Relaxed structures from a DFT study of these cases:
- Fe on Ga's site with added H near the interface of amorphous Al2O3 on amorphous InGaZnO4
- Fe on Ga's site near the interface of amorphous Al2O3 on amorphous InGaZnO4

They can include metastable forms and reference structures, such as a clean host or a free molecule. Learned potentials proposed many of the starting structures, and made any amorphous part.

A periodic cell (Al52FeGa19HIn20O158Zn20, charge +2), relaxed in r2SCAN:
271
Lattice="11 0 0 0 11 0 0 0 25.6374" pbc="T T T"
O 7.578 9.507 0.227
O 0.286 9.945 0.241
Ga 8.313 3.776 0.309
In 2.587 3.971 0.501
Zn 6.976 0.284 0.708
Zn 3.561 0.57 0.685
O 5.709 7.208 0.655
In 9.419 9.125 1.037
Ga 5.703 5.322 1.064
O 8.984 5.349 1.102
In 3.586 7.537 1.081
O 1.405 7.752 1.147
O 5.857 3.258 1.171
In 10.961 6.172 1.167
O 3.85 5.405 1.342
O 9.097 2.682 1.606
Zn 10.999 2.925 1.637
O 3.334 9.871 1.637
O 0.422 1 1.749
O 3.104 2.224 1.667
Zn 1.459 9.68 1.842
O 0.939 4.501 2.184
O 5.823 0.326 2.38
O 8.769 10.664 2.433
O 9.635 7.588 2.523
Ga 5.764 2.162 2.571
O 6.392 5.587 2.858
Zn 8.448 5.861 2.94
Ga 10.34 0.357 3.07
O 4.283 7.746 3.088
Ga 2.83 2.058 3.456
Zn 8.831 2.933 3.484
O 0.371 9.778 3.488
In 4.244 9.93 3.525
O 1.017 6.741 3.71
O 7.131 2.171 3.828
O 4.579 2.744 3.9
Zn 4.95 4.752 3.925
Ga 1.316 4.907 3.976
Ga 10.719 8.026 3.956
In 7.34 10.973 4.095
Zn 2.84 7.155 4.226
O 2.915 0.433 4.283
O 9.377 4.581 4.263
In 6.021 7.366 4.253
O 1.623 3.052 4.374
O 10.092 1.522 4.486
O 6 9.432 4.497
O 3.185 5.236 4.575
O 7.926 6.934 4.935
Zn 1.544 10.223 5.027
O 2.89 8.857 5.114
O 8.75 10.113 5.417
Ga 5.738 2.499 5.475
O 6.154 4.322 5.527
Zn 0.102 3.005 5.634
O 10.648 8.182 5.763
O 6.603 0.97 5.935
O 0.836 4.949 5.931
In 8.262 5.043 5.928
O 5.048 6.868 6.091
In 9.744 0.583 6.441
In 2.794 4.111 6.385
In 8.631 8.291 6.494
O 4.18 2.426 6.601
Zn 0.251 6.585 6.727
O 0.796 10.796 6.735
Zn 2.791 0.976 6.949
In 3.83 8.306 6.885
O 1.533 2.553 7.149
O 9.748 2.659 7.076
O 4.13 10.432 7.232
Zn 5.619 5.388 7.276
O 9.337 6.387 7.349
In 6.331 10.869 7.618
O 1.693 7.71 7.664
O 7.043 8.876 7.735
O 7.455 4.402 7.768
Ga 0.808 9.347 7.892
O 8.408 0.478 8.101
O 3.976 4.565 8.1
In 8.085 2.597 8.541
Ga 4.369 2.73 8.576
O 10.089 9.155 8.599
O 6.047 1.932 8.696
In 0.234 3.053 8.698
Zn 8.45 5.602 8.954
O 4.162 8.358 8.971
O 3.303 1.175 9.06
O 5.968 6.119 9.142
Ga 3.846 10.254 9.12
O 1.935 9.795 9.386
In 6.259 8.161 9.527
O 10.93 1.203 9.606
Zn 2.198 7.641 9.641
O 9.603 4.088 9.702
O 5.665 10.378 9.758
In 9.367 10.939 9.89
Zn 1.664 0.607 10.082
O 1.516 4.035 10.065
Ga 9.881 7.991 10.056
Ga 4.704 5.298 10.185
O 8.241 7.131 10.195
O 0.329 6.933 10.313
O 4.381 3.466 10.424
Zn 6.064 1.214 10.532
O 8.05 1.537 10.513
O 3.381 6.577 10.735
Ga 2.706 3.191 11.218
In 0.036 5.085 11.193
O 9.704 9.416 11.265
O 2.157 1.504 11.694
O 5.502 5.922 11.873
Zn 7.512 6.266 11.919
Fe 4.319 7.481 11.921
O 3.366 9.186 11.933
In 9.034 2.584 11.955
O 5.821 8.455 11.962
O 5.251 1.157 12.24
O 10.855 3.388 12.333
O 8.266 4.568 12.409
Zn 4.942 10.288 12.451
O 2.918 4.28 12.705
O 10.102 0.876 12.848
H 2.139 4.819 12.946
Ga 0.915 1.261 13.028
Ga 9.763 8.98 13.054
O 8.283 7.759 13.153
O 0.536 8.236 13.316
Ga 2.17 9.181 13.297
Zn 4.535 5.064 13.444
O 0.517 5.507 13.382
O 3.762 7.067 13.442
Ga 5.926 2.027 13.673
O 7.808 2.15 13.749
Ga 6.701 8.399 13.811
O 5.934 3.837 13.936
O 1.543 10.777 13.943
Al 0.058 3.938 14.115
Al 7.777 4.094 14.061
O 6.242 10.152 14.069
O 1.05 2.493 14.327
Al 0.615 6.862 14.46
O 9.5 9.853 14.618
In 9.339 0.976 14.867
O 9.425 3.783 14.865
O 7.476 5.593 15.042
O 3.089 9.115 14.977
O 5.781 7.606 15.271
O 5.346 1.446 15.363
O 2.03 6.672 15.433
Al 3.721 7.465 15.367
O 4.203 5.671 15.472
O 10.246 7.14 15.518
Al 2.019 10.387 15.694
Al 6.185 10.91 15.674
O 3.114 3.383 15.838
Al 5.886 5.691 15.931
O 0.693 4.273 15.973
Al 9.912 8.878 16.042
Al 1.456 2.503 16.074
Al 2.496 5.027 16.064
Al 8.693 6.435 16.055
O 7.828 0.27 16.233
O 2.289 0.978 16.305
Al 4.63 2.744 16.432
O 8.274 8.182 16.393
O 0.515 9.605 16.369
O 10.569 1.856 16.453
Al 9.815 3.53 16.687
O 5.818 4.058 16.787
O 5.546 9.721 16.798
Al 6.602 8.23 16.969
O 8.93 5.101 17.205
O 8.116 2.745 17.257
O 3.911 7.655 17.278
O 6.662 6.405 17.418
O 2.757 10.117 17.624
Al 7.322 4.24 17.683
Al 7.918 1.096 17.804
O 2.487 5.237 17.822
O 4.323 1.915 17.938
Al 4.22 9.281 17.877
O 1.564 2.588 18.037
Al 2.657 1.042 18.148
Al 1.003 9.561 18.099
Al 2.755 6.86 18.389
O 10.346 3.497 18.495
O 1.395 7.926 18.574
O 10.223 9.08 18.585
O 6.496 0.505 18.659
Al 10.92 1.775 18.657
Al 1.175 4.3 18.669
O 6.801 8.515 18.735
O 0.93 0.204 18.812
O 9.365 0.779 18.751
O 0.13 5.734 18.902
Al 7.233 6.787 19.177
Al 9.48 5.031 19.252
Al 10.715 7.424 19.305
O 7.506 4.708 19.366
O 8.967 6.817 19.35
Al 5.131 1.491 19.493
O 4.574 9.316 19.643
Al 9.496 10.279 19.681
Al 6.404 9.959 19.831
O 3.359 0.85 19.882
O 3.498 6.717 19.972
O 0.486 1.917 20.439
O 1.913 4.24 20.352
O 5.98 6.377 20.362
O 6.004 2.786 20.462
O 8.014 10.195 20.544
Al 1.009 0.199 20.724
Al 6.172 4.609 20.811
Al 4.879 7.747 20.78
O 2.079 9.745 20.843
O 5.58 0.335 20.897
O 9.806 4.693 20.97
O 0.128 7.467 21.027
Al 3.775 10.441 20.977
Al 2.977 5.465 21.096
O 10.478 10.374 21.09
Al 1.323 2.996 21.492
O 6.237 8.771 21.468
O 4.409 4.567 21.652
Al 6.617 1.65 21.837
Al 0.087 5.778 21.849
Al 1.678 8.178 21.793
O 3.64 8.276 22.014
O 1.86 6.291 22.179
Al 7.612 9.622 22.17
O 8.28 2.345 22.261
O 7.207 4.86 22.314
Al 8.882 4.193 22.408
O 1.027 0.485 22.533
O 2.723 2.456 22.5
O 0.489 3.993 22.654
O 3.885 10.935 22.779
Al 4.165 3.369 22.933
Al 10.632 10.259 22.883
O 7.003 0.11 23.029
O 9.089 9.092 23.008
O 5.627 2.393 23.142
O 9.809 5.942 23.114
Al 2.492 0.864 23.32
O 0.792 8.877 23.285
O 5.043 6.462 23.585
Al 4.164 7.932 23.646
Al 6.597 5.781 23.71
Al 9.301 7.472 23.775
Al 5.366 10.85 23.769
Al 8.722 1.735 23.884
O 10.024 0.555 24.193
O 9.336 3.553 24.21
O 7.598 7.187 24.199
Al 0.12 3.966 24.342
O 5.378 9.141 24.259
O 4.077 3.493 24.697
O 2.848 8.074 24.779
O 2.162 0.557 24.98
Al 5.731 2.658 25.03
Al 1.062 8.42 25.023
O 6.713 4.633 25.098
O 7.52 1.975 25.192
O 1.015 5.184 25.223
O 10.289 7.686 25.239
Al 6.575 8.242 25.209
O 5.216 0.829 25.258
O 0.612 2.61 25.356
Al 0.458 0.777 25.509

A periodic cell (Al52FeGa19HIn20O158Zn20, charge +2), relaxed in r2SCAN:
271
Lattice="11 0 0 0 11 0 0 0 25.6374" pbc="T T T"
O 7.571 9.484 0.224
O 0.268 9.912 0.233
Ga 8.302 3.744 0.307
In 2.578 3.947 0.508
O 5.697 7.19 0.646
Zn 6.937 0.252 0.675
Zn 3.536 0.546 0.669
In 9.408 9.087 1.04
Ga 5.696 5.304 1.062
O 8.981 5.316 1.089
In 3.578 7.518 1.074
O 1.394 7.722 1.133
O 5.844 3.228 1.166
In 10.957 6.136 1.151
O 3.843 5.387 1.335
O 9.087 2.651 1.607
Zn 10.992 2.889 1.631
O 3.331 9.845 1.63
O 0.412 0.962 1.739
O 3.083 2.19 1.665
Zn 1.455 9.649 1.827
O 0.94 4.465 2.178
O 5.831 0.281 2.372
O 9.645 7.54 2.516
O 8.795 10.592 2.474
Ga 5.788 2.118 2.559
O 6.407 5.564 2.849
Zn 8.464 5.803 2.937
Ga 10.366 0.308 3.084
O 4.317 7.725 3.079
Ga 2.848 2.022 3.461
Zn 8.861 2.881 3.5
O 0.402 9.733 3.496
In 4.27 9.908 3.508
O 1.049 6.71 3.696
O 7.155 2.115 3.811
O 4.602 2.701 3.885
Zn 4.985 4.71 3.938
Ga 10.735 7.979 3.942
Ga 1.342 4.876 3.969
In 7.378 10.929 4.117
Zn 2.87 7.124 4.208
In 6.059 7.332 4.246
O 2.927 0.399 4.3
O 9.39 4.544 4.26
O 1.646 3.026 4.379
O 10.123 1.465 4.499
O 6.015 9.402 4.515
O 3.217 5.21 4.571
O 7.957 6.899 4.954
Zn 1.563 10.158 5.046
O 2.938 8.823 5.102
Ga 5.773 2.461 5.458
O 6.196 4.274 5.505
O 8.758 10.086 5.495
Zn 0.135 2.977 5.651
O 10.664 8.145 5.745
O 6.668 0.957 5.945
O 0.868 4.936 5.922
In 8.294 5 5.943
O 5.134 6.826 6.116
In 2.816 4.092 6.39
In 9.805 0.55 6.487
In 8.669 8.234 6.52
O 4.203 2.393 6.573
Zn 0.283 6.571 6.713
In 3.943 8.316 6.835
O 0.879 10.752 6.781
Zn 2.805 0.974 6.916
O 9.756 2.643 7.041
O 1.539 2.552 7.176
O 4.229 10.427 7.21
Zn 5.677 5.359 7.327
O 9.391 6.333 7.386
O 1.747 7.716 7.627
In 6.437 10.836 7.618
O 7.445 4.413 7.774
O 7.076 8.828 7.77
Ga 0.888 9.344 7.995
O 4.03 4.538 8.075
O 8.479 0.418 8.156
In 8.105 2.552 8.516
Ga 4.434 2.719 8.53
O 6.088 1.861 8.666
In 0.224 3.092 8.747
O 10.203 9.101 8.714
O 4.205 8.326 8.932
O 3.37 1.177 9.031
Zn 8.519 5.529 9.017
Ga 3.935 10.268 9.068
O 6.044 6.071 9.302
O 10.949 1.168 9.534
Zn 2.336 7.432 9.471
O 2.064 9.817 9.471
In 6.287 8.124 9.551
O 9.431 3.828 9.673
O 5.684 10.329 9.852
Zn 1.699 0.696 9.993
O 1.642 3.969 10.009
In 9.408 10.92 10.01
O 8.379 7.09 10.248
Ga 10.052 7.92 10.174
O 4.527 3.397 10.416
Ga 4.825 5.225 10.357
O 0.571 6.932 10.408
Zn 6.11 1.25 10.547
O 8.06 1.468 10.581
O 3.437 6.502 10.741
H 2.71 9.448 11.04
Ga 2.833 3.095 11.202
O 9.806 9.372 11.352
In 0.961 5.255 11.622
O 2.195 1.447 11.68
In 9.147 2.782 11.752
O 3.257 9.243 11.837
Zn 7.735 6.307 11.999
Fe 4.284 7.379 12.01
O 5.41 5.921 12.104
O 5.722 8.43 12.068
O 5.2 1.168 12.221
O 10.928 3.555 12.312
Zn 5.104 10.293 12.34
O 8.107 4.52 12.394
O 2.75 4.372 12.508
O 10.112 0.969 12.761
Ga 0.931 1.248 13.008
O 8.284 7.806 13.207
Ga 9.784 9.021 13.16
O 3.346 7.34 13.409
Ga 2.181 9.063 13.397
Zn 4.301 4.82 13.478
O 0.502 8.233 13.458
O 0.326 5.61 13.624
Ga 5.92 1.987 13.673
O 7.772 2.146 13.698
Ga 6.698 8.394 13.885
O 1.581 10.747 13.899
O 5.851 3.796 13.996
Al 0.026 3.942 14.122
Al 7.728 4.035 14.053
O 6.258 10.157 14.07
O 0.983 2.46 14.34
Al 0.53 6.93 14.69
O 9.509 9.925 14.698
In 9.309 1.057 14.797
O 9.387 3.698 14.866
O 7.468 5.581 15.012
O 3.132 9.164 15.055
O 4.141 5.676 15.345
O 5.696 7.58 15.257
O 5.308 1.42 15.36
Al 3.688 7.476 15.406
O 1.995 6.731 15.589
Al 2.007 10.429 15.664
Al 6.179 10.909 15.681
O 3.084 3.391 15.802
Al 5.844 5.657 15.834
O 10.189 7.221 15.755
O 0.667 4.259 16.006
Al 1.414 2.498 16.079
Al 2.445 5.025 16.064
Al 8.594 6.483 16.118
O 7.811 0.305 16.221
Al 9.839 8.978 16.216
O 2.291 0.997 16.302
O 8.135 8.257 16.318
O 0.535 9.637 16.344
Al 4.596 2.734 16.406
O 10.547 1.849 16.492
Al 9.773 3.519 16.692
O 5.758 4.074 16.763
O 5.51 9.723 16.791
Al 6.505 8.21 16.965
O 8.898 5.091 17.197
O 8.062 2.761 17.273
O 3.927 7.644 17.306
O 6.669 6.378 17.355
Al 7.267 4.266 17.659
O 2.755 10.147 17.656
Al 7.882 1.106 17.795
O 2.49 5.217 17.826
O 4.308 1.932 17.931
Al 4.201 9.29 17.886
O 1.548 2.581 18.041
Al 2.65 1.055 18.146
Al 1.02 9.578 18.055
Al 2.721 6.854 18.38
O 10.144 9.083 18.42
O 10.319 3.493 18.495
O 6.466 0.49 18.649
Al 10.885 1.765 18.624
O 1.363 7.941 18.551
O 9.325 0.778 18.745
Al 1.151 4.288 18.654
O 6.728 8.476 18.727
O 0.885 0.19 18.803
O 0.111 5.731 18.862
Al 9.454 5.03 19.21
Al 7.196 6.759 19.166
Al 10.69 7.417 19.242
O 7.459 4.735 19.346
O 8.939 6.828 19.29
Al 5.117 1.495 19.483
Al 9.47 10.261 19.628
O 4.544 9.32 19.651
Al 6.373 9.945 19.821
O 3.341 0.867 19.879
O 3.45 6.718 19.97
O 1.871 4.233 20.346
O 0.451 1.899 20.423
O 5.936 6.37 20.358
O 5.99 2.787 20.453
O 7.997 10.145 20.509
Al 0.975 0.183 20.7
Al 6.14 4.606 20.81
Al 4.842 7.744 20.775
O 2.067 9.744 20.831
O 5.565 0.336 20.888
O 9.765 4.709 20.935
O 0.104 7.469 20.97
O 10.459 10.318 21.041
Al 3.753 10.456 20.963
Al 2.939 5.455 21.088
Al 1.282 2.981 21.477
O 6.202 8.765 21.465
O 4.37 4.553 21.647
Al 6.6 1.649 21.828
Al 0.046 5.781 21.81
Al 1.656 8.167 21.768
O 3.605 8.247 22.015
Al 7.59 9.606 22.148
O 1.809 6.278 22.163
O 8.265 2.336 22.25
O 7.186 4.847 22.306
Al 8.873 4.19 22.393
O 0.988 0.461 22.511
O 2.678 2.446 22.5
O 0.42 3.965 22.63
O 3.858 10.928 22.764
Al 4.131 3.35 22.928
Al 10.603 10.23 22.853
O 6.986 0.096 23.01
O 9.065 9.073 22.988
O 5.602 2.382 23.131
O 9.778 5.937 23.084
Al 2.452 0.843 23.302
O 0.764 8.852 23.265
O 5.025 6.444 23.584
Al 4.145 7.914 23.641
Al 6.579 5.761 23.709
Al 5.344 10.835 23.748
Al 9.279 7.458 23.765
Al 8.707 1.72 23.872
O 10 0.526 24.176
O 9.314 3.539 24.207
O 7.579 7.169 24.193
O 5.361 9.128 24.25
Al 0.103 3.93 24.331
O 4.054 3.469 24.693
O 2.831 8.06 24.773
O 2.136 0.523 24.962
Al 5.713 2.644 25.022
Al 1.044 8.396 25.007
O 6.694 4.61 25.095
O 5.195 0.809 25.243
O 7.502 1.952 25.181
O 1.006 5.145 25.209
O 10.273 7.658 25.226
Al 6.559 8.227 25.199
O 0.585 2.572 25.344
Al 0.432 0.742 25.498

A periodic cell (Al52FeGa19HIn20O158Zn20, charge +2), relaxed in r2SCAN:
271
Lattice="11 0 0 0 11 0 0 0 25.6374" pbc="T T T"
O 7.58 9.489 0.221
O 0.275 9.916 0.243
Ga 8.307 3.748 0.311
In 2.582 3.943 0.51
Zn 6.953 0.26 0.675
Zn 3.55 0.531 0.664
O 5.701 7.195 0.657
In 9.412 9.083 1.05
Ga 5.7 5.306 1.067
O 8.985 5.316 1.101
In 3.575 7.51 1.081
O 1.391 7.719 1.141
O 5.854 3.225 1.176
In 10.96 6.136 1.164
O 3.848 5.379 1.345
O 9.085 2.646 1.606
Zn 10.987 2.888 1.634
O 3.337 9.825 1.616
O 0.421 0.965 1.749
O 3.093 2.185 1.652
Zn 1.46 9.642 1.84
O 0.94 4.457 2.187
O 5.832 0.276 2.36
O 9.637 7.539 2.533
O 8.793 10.599 2.464
Ga 5.782 2.108 2.565
O 6.399 5.556 2.857
Zn 8.456 5.805 2.947
Ga 10.366 0.301 3.082
O 4.292 7.7 3.089
Ga 2.834 2.001 3.442
Zn 8.841 2.868 3.495
O 0.391 9.722 3.502
In 4.267 9.878 3.502
O 1.036 6.698 3.712
O 7.144 2.095 3.83
O 4.584 2.677 3.893
Zn 4.959 4.69 3.919
Ga 1.32 4.862 3.981
Ga 10.726 7.971 3.967
In 7.366 10.911 4.109
O 2.919 0.365 4.236
O 9.392 4.527 4.25
Zn 2.859 7.106 4.239
In 6.038 7.313 4.259
O 1.645 3.001 4.386
O 10.105 1.455 4.498
O 6.02 9.377 4.481
O 3.197 5.181 4.586
O 7.931 6.86 4.983
Zn 1.578 10.164 5.032
O 2.925 8.807 5.129
Ga 5.735 2.424 5.469
O 6.169 4.239 5.49
O 8.744 10.048 5.474
Zn 0.122 2.931 5.645
O 10.64 8.106 5.773
O 6.591 0.895 5.944
O 0.841 4.897 5.929
In 8.325 4.964 5.949
O 5.064 6.82 6.098
In 2.785 4.023 6.373
In 9.759 0.522 6.47
In 8.646 8.207 6.544
O 4.163 2.341 6.609
O 0.837 10.744 6.747
Zn 0.268 6.529 6.754
In 3.834 8.239 6.913
Zn 2.75 0.896 7.031
O 9.726 2.616 7.038
O 1.517 2.508 7.189
Zn 5.7 5.335 7.205
O 4.155 10.339 7.304
O 9.367 6.291 7.417
In 6.352 10.77 7.624
O 7.428 4.353 7.741
O 1.703 7.681 7.657
O 7.05 8.78 7.782
Ga 0.823 9.31 7.924
O 8.418 0.405 8.127
O 4.057 4.502 8.06
In 8.044 2.514 8.522
Ga 4.388 2.61 8.559
O 10.119 9.09 8.639
O 6.046 1.798 8.695
In 0.147 3.013 8.727
Zn 8.425 5.497 9.029
O 4.155 8.226 9.023
O 3.322 1.084 9.083
O 6.035 6.052 9.182
Ga 3.876 10.146 9.198
O 1.959 9.737 9.434
O 10.942 1.103 9.535
Zn 2.207 7.638 9.648
In 6.272 8.081 9.588
O 9.362 3.792 9.702
O 5.69 10.257 9.832
Ga 4.573 5.217 9.865
O 1.476 3.928 10.01
In 9.357 10.908 9.959
Zn 1.665 0.575 10.088
Ga 9.975 7.969 10.131
O 8.337 7.093 10.255
O 4.412 3.406 10.368
O 0.43 6.945 10.432
O 3.097 6.159 10.478
Zn 6.079 1.129 10.56
O 8.021 1.429 10.588
Ga 2.736 3.146 11.169
H 2.944 5.69 11.348
O 9.792 9.41 11.326
In 0.665 5.21 11.542
O 2.149 1.503 11.685
In 9.06 2.749 11.776
O 5.133 6.016 11.868
O 3.635 9.14 11.869
Zn 8.154 6.435 12.113
O 5.214 1.138 12.249
Fe 4.611 7.548 12.249
O 6.128 8.423 12.241
O 10.838 3.508 12.365
O 2.653 4.516 12.419
O 8.145 4.612 12.402
Zn 5.166 10.262 12.539
O 10.094 0.919 12.806
Ga 0.909 1.265 13.017
Ga 9.958 9.195 13.16
O 8.555 7.86 13.344
Ga 2.359 9.083 13.285
O 0.62 8.306 13.416
Zn 4.194 4.871 13.482
O 3.412 7.327 13.478
Ga 5.9 2.061 13.644
O 0.206 5.65 13.598
O 7.76 2.225 13.665
O 1.652 10.755 13.81
O 5.819 3.891 13.883
Al 7.717 4.1 14.041
Ga 6.966 8.468 14.058
Al 0.002 3.974 14.158
O 6.38 10.206 14.162
O 0.972 2.484 14.344
Al 0.552 6.989 14.63
O 9.566 9.996 14.745
In 9.301 1.117 14.831
O 9.364 3.708 14.897
O 7.49 5.635 15.004
O 3.194 9.229 15.041
O 5.335 1.494 15.35
O 5.754 7.617 15.286
O 4.159 5.71 15.36
Al 3.692 7.52 15.368
O 1.997 6.751 15.556
Al 2.029 10.464 15.58
Al 6.201 10.988 15.735
O 3.092 3.432 15.78
Al 5.86 5.733 15.837
O 10.25 7.277 15.766
O 0.675 4.293 15.988
Al 1.424 2.527 16.08
Al 2.449 5.069 16.063
Al 8.663 6.519 16.079
Al 9.895 9.02 16.249
O 7.834 0.392 16.256
O 2.299 1.018 16.278
O 8.141 8.289 16.255
O 0.601 9.67 16.324
Al 4.61 2.793 16.401
O 10.559 1.891 16.519
Al 9.774 3.555 16.719
O 5.793 4.117 16.719
O 5.546 9.768 16.817
Al 6.524 8.235 16.974
O 8.928 5.15 17.193
O 8.077 2.832 17.319
O 3.932 7.683 17.295
O 6.683 6.398 17.384
Al 7.278 4.353 17.656
O 2.8 10.206 17.692
Al 7.902 1.178 17.834
O 2.501 5.252 17.823
O 4.33 1.981 17.921
Al 4.225 9.32 17.886
O 1.574 2.613 18.031
Al 1.077 9.627 18.03
Al 2.678 1.083 18.131
Al 2.736 6.891 18.376
O 10.148 9.124 18.361
O 10.349 3.536 18.506
O 1.382 7.988 18.548
Al 10.909 1.799 18.624
O 6.482 0.536 18.655
Al 1.172 4.32 18.663
O 6.768 8.511 18.729
O 0.896 0.219 18.8
O 9.344 0.826 18.767
O 0.138 5.77 18.867
Al 9.479 5.073 19.219
Al 7.223 6.796 19.185
Al 10.718 7.457 19.236
O 8.968 6.874 19.3
O 7.485 4.785 19.355
Al 5.133 1.54 19.481
Al 9.491 10.289 19.612
O 4.572 9.348 19.656
Al 6.393 9.979 19.822
O 3.366 0.914 19.872
O 3.465 6.746 19.966
O 1.891 4.257 20.349
O 0.474 1.925 20.42
O 5.955 6.407 20.37
O 6.011 2.824 20.453
O 8.021 10.175 20.504
Al 0.992 0.205 20.695
Al 6.159 4.64 20.819
Al 4.856 7.777 20.78
O 2.099 9.778 20.835
O 5.583 0.372 20.888
O 9.785 4.74 20.938
O 0.131 7.503 20.965
O 10.484 10.323 21.026
Al 3.777 10.505 20.952
Al 2.957 5.485 21.089
Al 1.299 3.006 21.481
O 6.219 8.799 21.467
O 4.386 4.58 21.651
Al 6.615 1.679 21.83
Al 0.061 5.814 21.812
Al 1.679 8.195 21.771
O 3.618 8.249 22.025
Al 7.612 9.633 22.145
O 8.283 2.357 22.25
O 1.821 6.298 22.165
O 7.206 4.869 22.313
Al 8.896 4.213 22.398
O 0.997 0.482 22.506
O 2.692 2.466 22.504
O 0.427 3.98 22.635
Al 10.62 10.244 22.847
O 3.875 10.95 22.759
Al 4.144 3.374 22.931
O 7.001 0.117 23.011
O 9.081 9.089 22.983
O 5.618 2.41 23.132
O 9.791 5.961 23.082
Al 2.463 0.858 23.302
O 0.78 8.871 23.269
O 5.037 6.449 23.603
Al 6.592 5.77 23.72
Al 4.15 7.916 23.652
Al 5.358 10.841 23.745
Al 9.284 7.476 23.769
Al 8.719 1.732 23.871
O 10.012 0.536 24.174
O 9.325 3.554 24.213
O 7.588 7.18 24.201
Al 0.115 3.935 24.337
O 5.364 9.136 24.254
O 4.064 3.481 24.697
O 2.832 8.054 24.778
O 2.145 0.525 24.959
Al 5.721 2.65 25.026
Al 1.047 8.402 25.012
O 6.702 4.617 25.105
O 5.205 0.817 25.237
O 7.512 1.961 25.178
O 1.012 5.148 25.22
O 10.278 7.666 25.23
Al 6.56 8.234 25.207
O 0.593 2.574 25.35
Al 0.443 0.743 25.502
